Relaxed crystal structures

TiC (P63/mmc), relaxed in r2SCAN:
{"group": "P6_3/mmc", "cell": {"a": 3.048, "c": 15.429}, "sites": [["Ti", "2a", 0, 0, 0], ["Ti", "4f", "1/3", "2/3", 0.1614], ["C", "2b", 0, 0, 0.25], ["C", "4f", "1/3", "2/3", 0.5824]]}

TiBeSi (P63/mmc), relaxed in r2SCAN:
{"group": "P6_3/mmc", "cell": {"a": 3.664, "c": 12.997}, "sites": [["Ti", "2a", 0, 0, 0], ["Ti", "2b", 0, 0, 0.25], ["Be", "4f", "1/3", "2/3", 0.1272], ["Si", "4f", "1/3", "2/3", 0.6238]]}

TiBeB (P63/mmc), relaxed in r2SCAN:
{"group": "P6_3/mmc", "cell": {"a": 3.294, "c": 12.349}, "sites": [["Ti", "2a", 0, 0, 0], ["Ti", "2b", 0, 0, 0.25], ["Be", "4f", "1/3", "2/3", 0.1293], ["B", "4f", "1/3", "2/3", 0.6201]]}

Ti2TaC3 (P63/mmc), relaxed in r2SCAN:
{"group": "P6_3/mmc", "cell": {"a": 3.082, "c": 15.259}, "sites": [["C", "2a", 0, 0, 0], ["Ti", "4f", "1/3", "2/3", 0.0816], ["Ta", "2b", 0, 0, 0.25], ["C", "4f", "1/3", "2/3", 0.6626]]}
